Relaxed structures from a DFT study of an O vacancy holding one H in amorphous InGaZnO4 (cooled at 3 K/ps)

They can include metastable forms and reference structures, such as a clean host or a free molecule. Learned potentials proposed many of the starting structures, and made any amorphous part.

A periodic cell (Ga24HIn24O95Zn24, charge -1), relaxed in r2SCAN:
168
Lattice="12.8569 0 0 0 12.8569 0 0 0 12.8569" pbc="T T T"
O 3.818 12.664 0.002
Ga 2.511 1.221 0.217
In 8.001 2.908 0.234
Ga 9.651 7.38 0.208
O 9.833 9.164 0.263
Zn 2.409 11.163 0.374
O 1.146 12.73 0.415
Zn 10.204 0.003 0.603
O 6.449 4.457 0.684
O 6.67 9.255 0.685
Zn 0.017 6.875 0.847
Ga 4.661 4.064 0.922
O 3.864 7.108 0.869
In 5.51 0.546 1.046
O 10.994 6.374 1.007
O 8.043 6.827 1.021
Zn 4.34 8.983 0.963
O 4.13 2.22 1.114
O 0.094 8.778 1.114
Zn 0.354 3.662 1.162
Zn 7.505 10.953 1.318
O 1.078 5.423 1.481
In 11.13 10.167 1.546
O 9.265 3.861 1.648
O 7.124 1.659 1.706
O 1.492 2.137 1.669
O 9.248 11.61 1.805
O 11.259 0.83 2.046
O 2.811 10.164 2.003
Ga 6.8 8.086 2.186
O 5.973 11.749 2.2
In 0.377 0.283 2.356
Zn 10.462 2.526 2.378
In 7.818 5.17 2.396
O 3.995 4.53 2.562
Ga 11.041 5.472 2.659
O 5.06 8.75 2.788
In 1.219 9.15 2.849
O 12.821 11.068 2.765
O 11.867 3.822 2.86
In 3.041 2.598 3.028
In 4.194 6.688 3.007
O 6.333 6.479 3.108
Ga 1.256 5.753 3.25
O 8.086 8.886 3.236
In 4.389 10.932 3.206
O 3.397 0.068 3.303
Ga 7.434 2.128 3.419
O 2.224 7.304 3.44
Zn 9.596 12.653 3.405
O 10.813 9.417 3.468
O 9.514 6.015 3.578
O 12.389 6.34 3.738
O 9.199 1.736 3.809
O 7.09 3.861 3.877
Zn 9.735 7.956 3.881
O 1.712 4.149 4.102
O 0.857 1.112 4.321
O 6.387 1.125 4.542
Ga 7.711 9.965 4.625
In 11.896 10.614 4.748
O 5.932 10.603 4.834
O 8.436 11.663 4.78
O 11.009 12.539 4.803
Zn 12.797 3.756 4.871
Zn 6.182 5.258 4.906
O 0.499 8.97 4.912
O 3.722 2.401 5.026
O 4.308 5.866 5.112
O 3.323 10.523 5.149
In 2.553 0.059 5.159
Ga 12.397 0.63 5.538
Zn 9.687 2.513 5.472
Zn 3.115 4.264 5.461
Zn 9.45 5.849 5.6
O 0.814 11.597 5.596
Ga 5.443 2.215 5.676
O 11.738 2.427 5.774
In 12.514 7.127 5.776
O 10.466 7.511 5.786
In 6.672 12.305 5.875
Ga 1.704 10.024 6.033
O 7.51 6.221 6.114
O 8.025 9.047 6.183
Ga 4.763 9.944 6.185
O 0.273 5.187 6.291
O 9.445 4.136 6.415
O 5.142 8.197 6.446
Zn 9.686 12.15 6.393
O 5.907 3.807 6.457
O 10.912 10.621 6.762
Ga 4.225 6.474 6.892
O 9.53 1.257 7.045
Ga 6.876 7.747 7.018
Zn 9.83 8.992 7
O 5.835 1.003 7.057
O 2.796 0.199 7.185
O 3.287 4.612 7.334
O 12.26 0.261 7.404
In 7.696 4.577 7.525
O 5.337 11.095 7.482
O 8.029 11.872 7.498
O 2.749 7.062 7.753
In 11.293 2.221 7.873
O 0.224 7.496 7.906
Ga 1.795 8.614 7.913
In 1.413 5.378 8.025
Zn 4.815 3.574 8.111
O 5.669 6.255 8.096
Zn 1.321 0.882 8.195
H 0.305 10.287 8.173
Ga 12.039 11.363 8.215
In 7.83 1.008 8.309
In 4.467 0.187 8.52
O 0.407 2.559 8.574
O 7.305 2.954 8.723
O 7.327 8.415 8.697
O 10.132 8.461 8.815
O 8.753 5.708 8.927
In 7.004 10.627 8.927
O 3.923 2.162 9.071
Ga 8.752 7.445 9.448
Zn 11.782 7.605 9.366
O 2.464 9.395 9.439
O 1.013 12.446 9.613
O 6.36 12.713 9.559
O 10.574 2.934 9.717
Ga 5.219 6.257 9.902
O 11.244 11.502 9.851
O 5.165 4.404 10.008
O 1.558 4.675 10.019
Ga 2.149 11.092 10.017
O 8.802 0.578 10.146
O 11.64 5.765 10.096
Zn 9.916 4.755 10.202
O 3.763 11.938 10.158
Zn 6.828 3.442 10.495
O 5.646 9.914 10.457
In 0.252 2.681 10.642
In 3.349 3.44 10.611
O 3.662 6.969 10.622
Zn 3.967 8.868 10.572
O 8.335 10.302 10.619
Ga 10.146 1.558 10.901
O 11.86 8.604 11.003
In 10.333 10.003 11.049
Ga 7.233 0.372 11.129
Ga 0.239 5.502 11.148
O 6.319 6.963 11.162
O 11.883 1.192 11.344
O 8.91 7.405 11.319
O 8.378 4.293 11.449
In 12.701 12.177 11.421
O 2.088 2.068 11.507
In 7.161 8.86 11.576
O 1.295 10.612 11.632
Ga 4.866 11.384 11.559
O 6.545 1.967 11.759
O 1.205 6.874 11.985
Zn 0.574 8.877 11.971
O 12.673 4.029 12.18
Zn 7.346 5.784 12.232
Ga 3.044 6.375 12.293
O 3.854 9.962 12.273
O 3.545 4.589 12.382
O 6.478 12.064 12.354
O 9.395 1.464 12.568
O 11.213 11.385 12.643

A periodic cell (Ga24HIn24O95Zn24, charge -1), relaxed in HSE06:
168
Lattice="12.8569 0 0 0 12.8569 0 0 0 12.8569" pbc="T T T"
O 3.813 12.681 0.023
Ga 2.514 1.229 0.239
In 7.979 2.901 0.226
Ga 9.652 7.379 0.207
O 9.866 9.155 0.267
Zn 2.413 11.18 0.386
O 1.144 12.747 0.428
Zn 10.208 0.015 0.609
O 6.443 4.461 0.68
O 6.697 9.248 0.674
Zn 0.014 6.869 0.829
Ga 4.662 4.067 0.913
O 3.852 7.114 0.859
O 10.992 6.37 1.008
O 8.049 6.825 1.016
Zn 4.32 8.986 0.958
In 5.488 0.528 1.09
O 4.13 2.227 1.148
O 0.098 8.77 1.118
Zn 0.34 3.66 1.173
Zn 7.509 10.95 1.326
O 1.055 5.419 1.493
In 11.134 10.173 1.547
O 9.219 3.839 1.647
O 7.096 1.66 1.704
O 1.498 2.141 1.691
O 9.254 11.617 1.808
O 11.267 0.849 2.04
O 2.81 10.156 2.006
Ga 6.804 8.093 2.179
O 5.963 11.72 2.197
In 0.362 0.282 2.353
Zn 10.447 2.537 2.385
In 7.812 5.175 2.384
O 3.977 4.567 2.535
Ga 11.052 5.494 2.668
O 5.064 8.753 2.774
In 1.219 9.148 2.838
O 12.822 11.066 2.756
O 11.847 3.835 2.862
In 3.029 2.671 3.022
In 4.198 6.704 2.993
O 6.329 6.486 3.084
Ga 1.255 5.764 3.25
O 8.072 8.896 3.244
In 4.392 10.904 3.223
Ga 7.439 2.144 3.407
O 2.228 7.308 3.416
Zn 9.581 12.651 3.417
O 3.444 12.851 3.36
O 10.813 9.436 3.464
O 9.512 6.029 3.557
O 9.196 1.741 3.812
O 12.393 6.33 3.761
O 7.073 3.872 3.853
Zn 9.732 7.974 3.877
O 1.706 4.169 4.114
O 0.853 1.065 4.318
O 6.425 1.139 4.555
Ga 7.697 9.965 4.639
In 11.907 10.613 4.739
O 8.425 11.659 4.794
O 11.011 12.527 4.803
Zn 12.787 3.789 4.899
Zn 6.184 5.266 4.902
O 0.494 8.953 4.894
O 5.93 10.613 4.854
O 3.752 2.441 4.974
O 4.314 5.892 5.107
In 2.534 0.008 5.157
O 3.324 10.475 5.165
Ga 12.385 0.633 5.532
Zn 9.698 2.493 5.492
Zn 3.143 4.281 5.451
Zn 9.429 5.858 5.574
O 0.818 11.56 5.597
Ga 5.449 2.217 5.662
O 11.753 2.425 5.799
In 12.512 7.13 5.789
O 10.475 7.505 5.771
In 6.668 12.313 5.879
Ga 1.7 9.986 6.024
O 7.502 6.221 6.124
O 8.028 9.031 6.175
Ga 4.767 9.947 6.205
O 0.275 5.206 6.313
O 9.421 4.141 6.377
Zn 9.678 12.132 6.394
O 5.909 3.805 6.453
O 5.149 8.205 6.455
O 10.914 10.61 6.756
Ga 4.23 6.49 6.89
O 5.822 1 7.043
Ga 6.874 7.746 7.026
Zn 9.833 8.974 6.994
O 9.544 1.242 7.062
O 2.806 0.221 7.167
O 3.286 4.631 7.323
O 12.268 0.241 7.393
In 7.709 4.565 7.509
O 5.338 11.095 7.496
O 8.013 11.877 7.502
O 2.76 7.072 7.763
In 11.307 2.175 7.896
O 0.232 7.489 7.914
Ga 1.792 8.612 7.932
In 1.435 5.404 8.021
Zn 4.81 3.588 8.104
O 5.66 6.27 8.097
Zn 1.32 0.851 8.196
H 0.33 10.307 8.185
Ga 12.027 11.344 8.205
In 7.837 1.003 8.315
In 4.467 0.2 8.515
O 0.393 2.513 8.617
O 7.315 2.946 8.699
O 7.331 8.426 8.693
O 10.124 8.413 8.793
O 8.727 5.698 8.931
In 7.001 10.635 8.936
O 3.928 2.169 9.071
Ga 8.737 7.436 9.45
Zn 11.77 7.584 9.372
O 2.467 9.415 9.441
O 1.025 12.454 9.646
O 6.356 12.722 9.55
O 10.54 2.911 9.697
O 11.248 11.482 9.847
Ga 5.223 6.26 9.9
O 5.162 4.411 9.999
O 1.573 4.673 9.992
Ga 2.158 11.101 10.041
O 11.64 5.755 10.118
O 8.785 0.577 10.156
Zn 9.913 4.741 10.189
O 3.772 11.947 10.157
Zn 6.843 3.456 10.468
O 5.659 9.925 10.465
In 3.356 3.445 10.601
O 3.684 6.985 10.635
Zn 3.971 8.886 10.57
O 8.344 10.281 10.612
In 0.279 2.628 10.668
Ga 10.131 1.56 10.904
O 11.864 8.629 10.981
Ga 7.208 0.395 11.123
Ga 0.255 5.468 11.131
O 6.344 6.965 11.138
In 10.332 10.003 11.06
O 11.868 1.171 11.329
O 8.918 7.419 11.318
In 12.687 12.16 11.415
O 2.117 2.081 11.526
O 8.375 4.293 11.452
In 7.163 8.858 11.569
O 1.294 10.619 11.647
Ga 4.871 11.396 11.559
O 6.547 1.995 11.737
O 1.201 6.849 11.977
Zn 0.561 8.881 11.974
O 12.702 3.998 12.166
Zn 7.349 5.785 12.233
Ga 3.045 6.373 12.285
O 3.86 9.984 12.27
O 3.557 4.591 12.368
O 6.458 12.095 12.351
O 9.392 1.475 12.57
O 11.211 11.385 12.645

A periodic cell (Ga24HIn24O95Zn24, charge +1), relaxed in r2SCAN:
168
Lattice="12.8569 0 0 0 12.8569 0 0 0 12.8569" pbc="T T T"
Ga 9.559 7.337 0.095
O 9.686 9.142 0.09
Ga 2.505 1.193 0.209
In 8.083 3.024 0.189
Ga 2.551 6.066 0.265
Zn 2.466 11.142 0.26
O 1.169 12.64 0.397
Zn 10.301 0.046 0.496
O 6.415 4.507 0.712
O 6.679 9.332 0.705
In 5.593 0.661 0.857
O 10.926 6.4 0.915
O 3.853 7.128 0.91
Ga 4.661 4.033 1.012
O 7.967 6.858 0.987
Zn 12.733 7.027 1.02
Zn 4.332 9.023 1.041
O 4.131 2.193 1.182
Zn 0.381 3.605 1.232
O 0.092 8.945 1.181
Zn 7.478 11.064 1.283
In 10.926 10.107 1.43
O 1.177 5.495 1.462
O 7.165 1.785 1.625
O 1.528 2.055 1.73
O 9.373 4 1.682
O 9.282 11.634 1.698
O 2.897 10.227 1.963
O 11.327 0.72 2.053
O 5.994 11.934 2.142
Ga 6.859 8.153 2.207
Zn 10.48 2.438 2.334
In 0.463 0.206 2.414
In 7.783 5.216 2.406
Ga 10.846 5.325 2.479
O 3.899 4.57 2.58
O 11.881 3.775 2.713
O 5.122 8.82 2.817
In 4.245 6.76 3.036
In 1.308 9.265 2.958
In 3.057 2.493 3.142
O 6.366 6.545 3.155
O 8.194 8.946 3.212
In 4.448 11.076 3.163
Ga 1.251 5.824 3.309
O 2.221 7.387 3.308
O 0.486 11.158 3.338
Ga 7.377 2.134 3.373
O 10.995 9.485 3.415
Zn 9.64 12.601 3.374
O 12.302 6.281 3.535
O 3.373 0.036 3.567
O 9.511 6.059 3.581
O 9.155 1.699 3.686
O 7.14 3.88 3.908
Zn 9.88 8.003 3.879
O 1.597 4.175 4.122
O 0.847 0.938 4.448
O 6.333 1.207 4.545
Ga 7.745 10.024 4.595
Zn 12.647 3.827 4.73
O 5.926 10.693 4.775
O 8.43 11.726 4.756
O 11.02 12.444 4.802
Zn 6.191 5.275 4.932
In 12.035 10.562 4.938
O 3.747 2.665 5.076
O 4.31 5.925 5.05
O 0.552 8.892 5.198
In 2.319 12.513 5.322
Zn 9.452 2.482 5.385
O 11.489 2.515 5.449
O 3.184 10.424 5.411
Ga 12.184 0.826 5.465
Zn 3.032 4.446 5.454
H 1.371 6.271 5.544
Zn 9.515 5.832 5.601
Ga 5.407 2.285 5.724
In 12.576 6.891 5.676
O 10.598 7.49 5.798
In 6.676 12.379 5.862
O 7.588 6.199 6.104
O 8.216 9.077 6.104
O 5.385 8.257 6.164
Ga 4.822 9.973 6.154
Zn 9.72 12.178 6.422
O 5.842 3.897 6.526
O 9.454 4.094 6.477
Ga 1.794 9.623 6.453
O 0.767 11.245 6.469
O 12.364 4.78 6.625
Ga 4.177 6.804 6.675
Ga 7.03 7.803 6.875
O 2.801 8.003 6.948
O 11.01 10.675 6.864
O 9.528 1.335 6.988
Zn 9.991 9.009 7.028
O 5.875 1.079 7.072
O 2.843 0.433 7.15
O 12.29 0.57 7.294
O 3.027 5.041 7.344
O 5.395 11.123 7.439
In 7.657 4.575 7.54
O 8.053 11.926 7.478
In 11.177 2.946 7.579
O 5.504 6.337 7.936
Zn 1.299 1.127 8.04
Ga 12.367 11.656 8.003
Zn 4.563 3.894 8.051
In 1.036 4.878 8.081
In 7.885 1.067 8.286
In 4.455 0.369 8.512
O 0.386 2.812 8.492
O 0.597 6.97 8.478
O 1.815 9.712 8.502
O 7.346 8.423 8.597
Ga 2.158 7.893 8.694
O 7.397 2.993 8.814
O 10.237 8.384 8.847
O 8.726 5.724 8.899
In 7.013 10.672 8.864
O 3.835 2.372 9.025
O 0.993 12.436 9.29
Ga 8.739 7.464 9.383
Zn 11.829 7.456 9.486
O 6.335 12.794 9.533
O 11.607 11.25 9.647
O 10.593 3.034 9.654
Ga 5.107 6.405 9.714
Ga 2.151 11.069 9.7
O 3.487 7.412 9.867
O 5.066 4.576 10.012
O 3.759 11.859 9.987
O 8.843 0.581 10.15
O 1.484 4.623 10.18
Zn 9.779 4.757 10.266
O 11.52 5.697 10.293
Zn 6.693 3.505 10.492
O 5.766 10.001 10.481
O 8.455 10.337 10.458
In 0.236 2.715 10.636
In 3.301 3.527 10.695
Ga 10.196 1.618 10.793
In 10.44 9.978 10.825
Zn 4.396 8.652 11.008
Ga 7.247 0.422 11.07
O 11.929 1.105 11.118
O 11.858 8.505 11.115
O 5.908 7.2 11.186
Ga 0.16 5.492 11.294
O 8.662 7.358 11.261
In 12.785 12.111 11.284
O 1.423 10.546 11.379
O 2.079 2.034 11.497
O 8.202 4.447 11.466
Ga 4.87 11.438 11.458
In 7.324 9.048 11.635
O 6.561 1.997 11.776
Zn 0.568 8.928 12.04
O 1.145 6.873 12.111
Zn 7.046 5.935 12.214
O 12.675 3.965 12.288
O 3.94 9.985 12.287
O 6.526 12.085 12.284
O 9.594 1.653 12.549
O 3.485 4.59 12.51
O 11.259 11.351 12.544
O 3.86 12.702 12.728

A periodic cell (Ga24HIn24O95Zn24, charge +1), relaxed in HSE06:
168
Lattice="12.8569 0 0 0 12.8569 0 0 0 12.8569" pbc="T T T"
Ga 9.549 7.357 0.117
O 9.737 9.145 0.118
Ga 2.515 1.207 0.228
In 8.074 3.021 0.178
Ga 2.535 6.048 0.268
Zn 2.473 11.169 0.271
O 1.183 12.668 0.413
Zn 10.32 0.045 0.493
O 6.413 4.518 0.703
O 6.714 9.334 0.696
In 5.582 0.644 0.906
O 10.907 6.401 0.943
Zn 12.71 7.005 0.897
O 3.806 7.129 0.928
Ga 4.67 4.041 0.988
O 7.961 6.865 0.99
Zn 4.278 9.013 1.028
O 4.14 2.212 1.208
Zn 0.345 3.59 1.197
O 0.093 8.904 1.163
Zn 7.505 11.055 1.3
O 1.138 5.497 1.452
In 10.969 10.118 1.451
O 7.152 1.791 1.617
O 1.535 2.075 1.738
O 9.33 4.005 1.682
O 9.31 11.633 1.704
O 11.345 0.722 2.038
O 2.879 10.21 1.96
O 6 11.902 2.14
Ga 6.845 8.164 2.2
Zn 10.46 2.418 2.303
In 0.464 0.198 2.41
In 7.747 5.227 2.393
O 3.867 4.62 2.528
Ga 10.792 5.284 2.459
O 11.848 3.755 2.647
O 5.103 8.831 2.796
In 1.289 9.257 2.927
In 4.22 6.781 3.042
In 3.017 2.661 3.108
O 6.332 6.559 3.128
O 8.16 8.947 3.229
In 4.472 11.02 3.17
O 0.344 11.102 3.194
Ga 1.231 5.813 3.284
O 2.182 7.375 3.325
Ga 7.382 2.148 3.363
O 10.977 9.457 3.419
Zn 9.641 12.599 3.384
O 9.489 6.053 3.567
O 3.423 12.756 3.631
O 9.155 1.708 3.674
O 12.285 6.082 3.698
O 7.095 3.892 3.868
Zn 9.846 7.997 3.877
O 1.597 4.198 4.142
O 0.869 0.844 4.438
O 6.38 1.214 4.558
Ga 7.744 10.023 4.617
Zn 12.574 3.948 4.713
O 5.938 10.683 4.8
O 8.43 11.721 4.77
O 11.03 12.448 4.802
Zn 6.181 5.278 4.936
In 12.034 10.563 4.91
O 3.768 2.674 5.012
O 4.298 5.939 5.048
O 0.552 8.904 5.174
Zn 9.494 2.453 5.387
O 11.531 2.523 5.442
In 2.372 12.502 5.361
Ga 12.208 0.827 5.451
Zn 3.042 4.438 5.478
O 3.196 10.4 5.472
Zn 9.506 5.833 5.587
Ga 5.41 2.278 5.704
H 1.344 6.296 5.738
In 12.568 6.912 5.705
O 10.598 7.481 5.8
In 6.68 12.379 5.87
O 7.578 6.196 6.114
O 8.223 9.062 6.108
O 5.386 8.255 6.191
Ga 4.837 9.973 6.184
Zn 9.73 12.179 6.422
O 5.849 3.887 6.51
O 9.452 4.09 6.45
Ga 1.793 9.608 6.455
O 0.771 11.226 6.462
O 12.332 4.761 6.7
Ga 4.173 6.811 6.679
O 11.019 10.667 6.841
Ga 7.035 7.803 6.882
O 9.547 1.337 6.996
O 2.789 7.988 6.968
Zn 10 9.003 7.031
O 5.858 1.068 7.052
O 2.854 0.447 7.173
O 12.305 0.55 7.275
O 3.021 5.014 7.351
In 7.678 4.561 7.521
O 5.43 11.113 7.455
O 8.058 11.94 7.485
In 11.2 2.973 7.574
O 5.473 6.321 7.943
Zn 1.281 1.109 8.036
Ga 12.366 11.64 7.981
Zn 4.595 3.917 8.059
In 1.042 4.877 8.079
In 7.908 1.071 8.288
In 4.469 0.399 8.526
O 0.391 2.798 8.513
O 1.837 9.715 8.516
O 0.622 6.95 8.559
O 7.345 8.424 8.6
Ga 2.163 7.898 8.714
O 7.376 2.988 8.779
O 10.23 8.358 8.84
O 8.69 5.722 8.909
In 7.028 10.689 8.873
O 3.887 2.388 9.045
O 0.989 12.427 9.294
Ga 8.731 7.462 9.389
Zn 11.82 7.452 9.5
O 6.346 12.816 9.521
O 10.559 3.03 9.621
O 11.608 11.232 9.629
Ga 5.103 6.416 9.722
Ga 2.164 11.082 9.702
O 3.502 7.435 9.876
O 5.074 4.596 10.036
O 3.77 11.879 9.991
O 8.833 0.606 10.165
O 1.511 4.601 10.159
Zn 9.781 4.755 10.251
O 11.514 5.701 10.311
Zn 6.715 3.523 10.468
O 5.788 10.033 10.488
O 8.471 10.318 10.457
In 0.284 2.675 10.634
In 3.321 3.531 10.69
Ga 10.2 1.636 10.79
In 10.447 9.983 10.841
Zn 4.422 8.687 10.984
Ga 7.227 0.459 11.066
O 11.932 1.102 11.096
O 11.866 8.526 11.109
Ga 0.185 5.461 11.241
O 5.922 7.218 11.179
O 8.67 7.38 11.273
In 12.769 12.105 11.252
O 1.427 10.576 11.384
O 2.115 2.043 11.508
O 8.209 4.452 11.47
Ga 4.875 11.46 11.466
In 7.322 9.053 11.626
O 6.57 2.035 11.762
Zn 0.567 8.96 12.032
O 1.142 6.842 12.089
O 12.697 3.943 12.243
Zn 7.065 5.946 12.204
O 3.949 10.004 12.279
O 6.507 12.13 12.28
O 3.481 4.591 12.504
O 11.279 11.348 12.538
O 9.612 1.673 12.552
O 3.866 12.721 12.752

A periodic cell (Ga24HIn24O95Zn24, charge +1), relaxed in r2SCAN:
168
Lattice="12.8569 0 0 0 12.8569 0 0 0 12.8569" pbc="T T T"
Ga 9.58 7.354 0.115
O 9.628 9.17 0.059
Ga 2.574 6.057 0.242
Ga 2.493 1.156 0.255
In 8.089 3.035 0.26
Zn 2.443 11.094 0.313
O 1.149 12.593 0.459
Zn 10.299 0.076 0.575
O 6.679 9.337 0.747
O 6.451 4.517 0.765
In 5.596 0.66 0.917
O 3.849 7.114 0.941
Ga 4.691 4.034 1.03
O 10.947 6.441 0.958
O 8.003 6.879 1.044
Zn 12.758 7.064 0.997
O 0.213 8.961 1.144
Zn 4.305 9.004 1.094
O 4.149 2.198 1.213
Zn 0.389 3.581 1.235
In 10.938 10.151 1.31
Zn 7.469 11.066 1.341
O 1.175 5.492 1.418
O 7.186 1.784 1.684
O 9.266 11.661 1.719
O 1.533 2.03 1.751
O 9.41 4.032 1.759
O 2.879 10.195 2.02
O 11.375 0.719 2.107
Ga 6.86 8.168 2.249
O 5.994 11.94 2.209
Zn 10.527 2.446 2.376
In 0.497 0.156 2.499
In 7.817 5.252 2.464
Ga 10.869 5.357 2.52
O 3.946 4.578 2.593
O 11.916 3.806 2.765
O 5.122 8.815 2.857
In 1.277 9.242 3.03
In 4.258 6.74 3.076
In 3.068 2.488 3.16
Ga 1.273 5.791 3.249
O 6.388 6.563 3.205
O 11.175 9.533 3.197
In 4.428 11.072 3.19
O 8.18 9.001 3.261
Ga 7.425 2.15 3.425
O 2.235 7.338 3.387
Zn 9.649 12.557 3.421
O 12.356 6.346 3.525
O 3.328 0.014 3.583
O 0.668 11.191 3.645
O 9.207 1.685 3.734
O 9.571 6.146 3.651
Zn 9.909 8.16 3.794
O 7.207 3.9 3.962
O 1.677 4.165 4.048
O 0.835 1.001 4.49
O 6.369 1.22 4.582
Ga 7.693 9.993 4.697
Zn 12.747 3.815 4.758
O 5.882 10.694 4.83
O 8.42 11.694 4.805
O 11.043 12.394 4.824
Zn 6.201 5.265 4.983
O 3.76 2.667 5.089
O 4.323 5.904 5.088
In 11.934 10.399 5.053
O 0.635 8.77 5.214
In 2.185 12.368 5.281
Zn 9.488 2.494 5.414
Ga 12.162 0.825 5.461
Zn 3.022 4.434 5.475
O 10.785 8.514 5.532
O 3.149 10.355 5.479
O 11.558 2.578 5.604
Zn 9.495 5.752 5.619
In 12.291 7.026 5.589
Ga 5.402 2.275 5.748
In 6.655 12.38 5.883
O 7.606 6.195 6.146
O 0.283 5.198 6.187
Ga 4.794 9.971 6.213
O 5.3 8.242 6.263
O 8.051 9.119 6.264
H 10.773 6.236 6.511
Ga 1.789 9.528 6.518
Zn 9.671 12.169 6.453
O 5.853 3.874 6.564
O 9.416 3.993 6.552
O 0.694 11.116 6.564
Ga 4.141 6.741 6.738
O 9.491 1.258 7.022
Ga 6.939 7.743 6.989
O 2.669 7.833 6.992
O 10.938 10.815 7.032
O 2.806 0.352 7.095
O 5.843 1.064 7.099
Zn 9.867 9.16 7.134
O 12.283 0.583 7.322
O 3.1 5.017 7.379
O 5.335 11.124 7.508
O 7.988 11.915 7.519
In 7.659 4.54 7.581
In 11.115 2.505 7.751
Zn 1.347 1.15 8.029
O 5.555 6.338 7.966
Zn 4.573 3.814 8.079
In 1.085 4.91 8.088
Ga 12.359 11.653 8.05
In 7.828 1.028 8.351
O 0.338 2.856 8.446
In 4.413 0.295 8.49
O 1.915 9.672 8.553
O 0.614 6.918 8.724
O 7.299 8.391 8.703
Ga 2.173 7.85 8.792
O 7.38 2.957 8.861
O 10.2 8.383 8.886
In 6.968 10.643 8.899
O 3.753 2.311 9.015
O 8.677 5.693 8.971
O 1.012 12.459 9.297
Ga 8.714 7.436 9.429
Zn 11.781 7.447 9.556
O 6.304 12.792 9.579
O 10.562 2.984 9.724
Ga 2.152 11.072 9.717
O 11.666 11.236 9.716
Ga 5.148 6.364 9.752
O 3.537 7.368 9.915
O 5.075 4.521 10.01
O 3.751 11.865 10.043
O 8.824 0.582 10.236
O 1.499 4.555 10.19
Zn 9.774 4.734 10.297
O 11.492 5.677 10.343
Zn 6.716 3.491 10.546
O 8.441 10.356 10.467
In 0.257 2.708 10.643
O 5.761 9.991 10.55
In 3.32 3.47 10.722
In 10.427 9.99 10.806
Ga 10.185 1.599 10.899
Ga 7.208 0.408 11.12
O 11.943 1.102 11.107
Zn 4.429 8.608 11.077
O 5.923 7.161 11.235
O 11.818 8.5 11.19
Ga 0.177 5.476 11.281
O 8.656 7.333 11.306
In 12.813 12.122 11.325
O 1.426 10.55 11.391
O 2.077 1.995 11.536
O 8.218 4.425 11.519
Ga 4.845 11.419 11.517
In 7.356 9.066 11.685
O 6.562 1.993 11.845
Zn 0.604 8.907 12.004
O 1.177 6.859 12.07
O 12.686 3.953 12.294
Zn 7.084 5.938 12.261
O 3.919 9.956 12.331
O 6.499 12.078 12.34
O 3.522 4.577 12.511
O 11.219 11.412 12.518
O 9.649 1.71 12.655
O 3.846 12.675 12.807
